Relaxed structures from a DFT study of HfCl4 adsorbed on bare Ru(0001)

They can include metastable forms and reference structures, such as a clean host or a free molecule. Learned potentials proposed many of the starting structures, and made any amorphous part.

A slab (Cl4HfRu64), relaxed in r2SCAN+rVV10 with the first 32 atoms held:
69
Lattice="10.788 0 0 -5.394 9.3427 0 0 0 27" pbc="T T F"
Ru 0 1.557 5
Ru 2.697 1.557 5
Ru 5.394 1.557 5
Ru 8.091 1.557 5
Ru -1.349 3.893 5
Ru 1.349 3.893 5
Ru 4.045 3.893 5
Ru 6.743 3.893 5
Ru -2.697 6.229 5
Ru 0 6.229 5
Ru 2.697 6.229 5
Ru 5.394 6.229 5
Ru -4.045 8.564 5
Ru -1.349 8.564 5
Ru 1.349 8.564 5
Ru 4.045 8.564 5
Ru 1.349 0.779 7.126
Ru 4.045 0.779 7.126
Ru 6.743 0.779 7.126
Ru 9.44 0.779 7.126
Ru 0 3.114 7.126
Ru 2.697 3.114 7.126
Ru 5.394 3.114 7.126
Ru 8.091 3.114 7.126
Ru -1.349 5.45 7.126
Ru 1.349 5.45 7.126
Ru 4.045 5.45 7.126
Ru 6.743 5.45 7.126
Ru -2.697 7.786 7.126
Ru 0 7.786 7.126
Ru 2.697 7.786 7.126
Ru 5.394 7.786 7.126
Ru 8.103 1.517 9.205
Ru -1.319 3.902 9.195
Ru 6.72 3.91 9.207
Ru 0.007 6.233 9.248
Ru 0.005 1.556 9.274
Ru 2.7 1.552 9.252
Ru 5.403 1.554 9.251
Ru 1.364 3.885 9.251
Ru 4.053 3.889 9.258
Ru -2.688 6.222 9.275
Ru 2.709 6.226 9.277
Ru 5.406 6.23 9.266
Ru -4.04 8.558 9.25
Ru -1.342 8.555 9.254
Ru 1.357 8.558 9.258
Ru 4.06 8.559 9.266
Ru 8.09 3.107 11.149
Ru 1.37 0.764 11.297
Ru 4.016 0.756 11.287
Ru 6.709 0.776 11.323
Ru 0.017 3.131 11.318
Ru 2.7 3.115 11.286
Ru 5.378 3.078 11.328
Ru -1.323 5.449 11.317
Ru 1.389 5.47 11.289
Ru 4.035 5.463 11.3
Ru -2.694 7.809 11.298
Ru 0.005 7.782 11.287
Ru 2.708 7.762 11.301
Ru 5.398 7.785 11.298
Ru 9.446 0.775 11.37
Ru 6.748 5.453 11.373
Hf 8.141 3.158 13.544
Cl 5.955 1.899 13.617
Cl -0.462 4.413 13.609
Cl 9.334 1.023 13.927
Cl 6.892 5.259 13.927

A slab (Cl4HfRu64), relaxed in r2SCAN+rVV10 with the first 32 atoms held:
69
Lattice="10.788 0 0 -5.394 9.3427 0 0 0 27" pbc="T T F"
Ru 0 1.557 5
Ru 2.697 1.557 5
Ru 5.394 1.557 5
Ru 8.091 1.557 5
Ru -1.349 3.893 5
Ru 1.349 3.893 5
Ru 4.045 3.893 5
Ru 6.743 3.893 5
Ru -2.697 6.229 5
Ru 0 6.229 5
Ru 2.697 6.229 5
Ru 5.394 6.229 5
Ru -4.045 8.564 5
Ru -1.349 8.564 5
Ru 1.349 8.564 5
Ru 4.045 8.564 5
Ru 1.349 0.779 7.126
Ru 4.045 0.779 7.126
Ru 6.743 0.779 7.126
Ru 9.44 0.779 7.126
Ru 0 3.114 7.126
Ru 2.697 3.114 7.126
Ru 5.394 3.114 7.126
Ru 8.091 3.114 7.126
Ru -1.349 5.45 7.126
Ru 1.349 5.45 7.126
Ru 4.045 5.45 7.126
Ru 6.743 5.45 7.126
Ru -2.697 7.786 7.126
Ru 0 7.786 7.126
Ru 2.697 7.786 7.126
Ru 5.394 7.786 7.126
Ru 2.715 1.561 9.201
Ru 8.093 1.556 9.233
Ru 0.005 6.221 9.243
Ru 5.398 6.219 9.245
Ru -4.043 8.554 9.228
Ru 1.357 8.557 9.247
Ru 5.406 1.549 9.257
Ru 0.002 1.554 9.252
Ru -1.335 3.887 9.254
Ru 1.352 3.884 9.255
Ru 4.058 3.894 9.256
Ru 6.754 3.891 9.266
Ru -2.685 6.223 9.255
Ru 2.7 6.226 9.261
Ru -1.343 8.559 9.253
Ru 4.06 8.557 9.26
Ru 1.409 0.77 11.266
Ru 4.035 0.772 11.297
Ru 6.716 0.791 11.286
Ru 9.381 0.765 11.322
Ru 2.721 3.111 11.289
Ru 5.4 3.108 11.295
Ru 8.065 3.131 11.291
Ru 4.033 5.426 11.29
Ru 6.752 5.427 11.288
Ru -1.363 5.465 11.293
Ru 1.367 5.462 11.291
Ru -2.667 7.799 11.297
Ru -0.003 7.777 11.296
Ru 2.679 7.754 11.287
Ru 5.411 7.762 11.348
Ru 0.014 3.132 11.355
Cl 8.806 0.737 13.701
Hf 0.541 0.765 13.658
Cl 0.208 3.249 13.804
Cl 5.65 7.616 13.795
Cl 2.333 0.78 15.161

A slab (Cl4HfRu64), relaxed in rev-vdW-DF2 with the first 32 atoms held:
69
Lattice="10.8452 0 0 -5.4226 9.3922 0 0 0 27.1431" pbc="T T F"
Ru 0 1.565 5.026
Ru 2.711 1.565 5.026
Ru 5.423 1.565 5.026
Ru 8.134 1.565 5.026
Ru -1.356 3.914 5.026
Ru 1.356 3.914 5.026
Ru 4.066 3.914 5.026
Ru 6.779 3.914 5.026
Ru -2.711 6.262 5.026
Ru 0 6.262 5.026
Ru 2.711 6.262 5.026
Ru 5.423 6.262 5.026
Ru -4.066 8.609 5.026
Ru -1.356 8.609 5.026
Ru 1.356 8.609 5.026
Ru 4.066 8.609 5.026
Ru 1.356 0.783 7.164
Ru 4.066 0.783 7.164
Ru 6.779 0.783 7.164
Ru 9.49 0.783 7.164
Ru 0 3.131 7.164
Ru 2.711 3.131 7.164
Ru 5.423 3.131 7.164
Ru 8.134 3.131 7.164
Ru -1.356 5.479 7.164
Ru 1.356 5.479 7.164
Ru 4.066 5.479 7.164
Ru 6.779 5.479 7.164
Ru -2.711 7.827 7.164
Ru 0 7.827 7.164
Ru 2.711 7.827 7.164
Ru 5.423 7.827 7.164
Ru 0.004 6.246 9.249
Ru 0.007 1.557 9.312
Ru 2.712 1.565 9.283
Ru 5.434 1.557 9.309
Ru 8.143 1.567 9.294
Ru -1.352 3.905 9.303
Ru 1.368 3.909 9.303
Ru 4.076 3.91 9.293
Ru 6.781 3.912 9.306
Ru -2.703 6.264 9.303
Ru 2.717 6.261 9.299
Ru 5.431 6.262 9.291
Ru -4.057 8.602 9.302
Ru -1.352 8.611 9.301
Ru 1.365 8.613 9.277
Ru 4.077 8.603 9.301
Ru 9.514 0.786 11.348
Ru 2.686 3.151 11.346
Ru 5.44 3.166 11.348
Ru 0.037 7.78 11.329
Ru 1.325 0.798 11.352
Ru 4.049 0.839 11.385
Ru 6.804 0.779 11.411
Ru 0.008 3.13 11.356
Ru 8.147 3.155 11.351
Ru -1.339 5.46 11.35
Ru 1.355 5.49 11.356
Ru 4.074 5.486 11.357
Ru 6.774 5.457 11.352
Ru -2.719 7.808 11.418
Ru 2.715 7.794 11.358
Ru 5.401 7.832 11.354
Hf -0.399 8.539 13.733
Cl 3.777 1.347 13.769
Cl 7.039 0.65 13.862
Cl -2.724 7.58 13.869
Cl 0.488 6.977 15.24

A slab (Cl4HfRu64), relaxed in vdW-DF2 with the first 32 atoms held:
69
Lattice="11.1785 0 0 -5.5893 9.6809 0 0 0 27.9774" pbc="T T F"
Ru 0 1.613 5.181
Ru 2.795 1.613 5.181
Ru 5.589 1.613 5.181
Ru 8.384 1.613 5.181
Ru -1.398 4.034 5.181
Ru 1.398 4.034 5.181
Ru 4.191 4.034 5.181
Ru 6.987 4.034 5.181
Ru -2.795 6.455 5.181
Ru 0 6.455 5.181
Ru 2.795 6.455 5.181
Ru 5.589 6.455 5.181
Ru -4.191 8.874 5.181
Ru -1.398 8.874 5.181
Ru 1.398 8.874 5.181
Ru 4.191 8.874 5.181
Ru 1.398 0.807 7.384
Ru 4.191 0.807 7.384
Ru 6.987 0.807 7.384
Ru 9.782 0.807 7.384
Ru 0 3.227 7.384
Ru 2.795 3.227 7.384
Ru 5.589 3.227 7.384
Ru 8.384 3.227 7.384
Ru -1.398 5.647 7.384
Ru 1.398 5.647 7.384
Ru 4.191 5.647 7.384
Ru 6.987 5.647 7.384
Ru -2.795 8.068 7.384
Ru 0 8.068 7.384
Ru 2.795 8.068 7.384
Ru 5.589 8.068 7.384
Ru 0.003 6.441 9.532
Ru 0.007 1.604 9.595
Ru 2.796 1.613 9.571
Ru 5.601 1.603 9.603
Ru 8.392 1.617 9.58
Ru -1.394 4.024 9.586
Ru 1.409 4.029 9.586
Ru 4.2 4.029 9.576
Ru 6.989 4.032 9.589
Ru -2.786 6.458 9.588
Ru 2.799 6.454 9.583
Ru 5.596 6.456 9.574
Ru -4.181 8.866 9.589
Ru -1.393 8.878 9.6
Ru 1.402 8.878 9.566
Ru 4.202 8.868 9.584
Ru 1.365 0.822 11.694
Ru 9.811 0.812 11.69
Ru 4.169 0.872 11.745
Ru 0.01 3.224 11.7
Ru 2.768 3.254 11.688
Ru 5.606 3.266 11.691
Ru 8.397 3.254 11.695
Ru -1.379 5.624 11.689
Ru 6.978 5.622 11.693
Ru 1.396 5.663 11.7
Ru 4.199 5.651 11.701
Ru 0.037 8.023 11.704
Ru 2.8 8.027 11.698
Ru 5.565 8.075 11.698
Ru 7.022 0.805 11.757
Ru -2.809 8.038 11.766
Hf -0.381 8.75 14.203
Cl 7.263 0.59 14.332
Cl 3.934 1.283 14.286
Cl -2.729 7.74 14.338
Cl 0.548 7.138 15.693
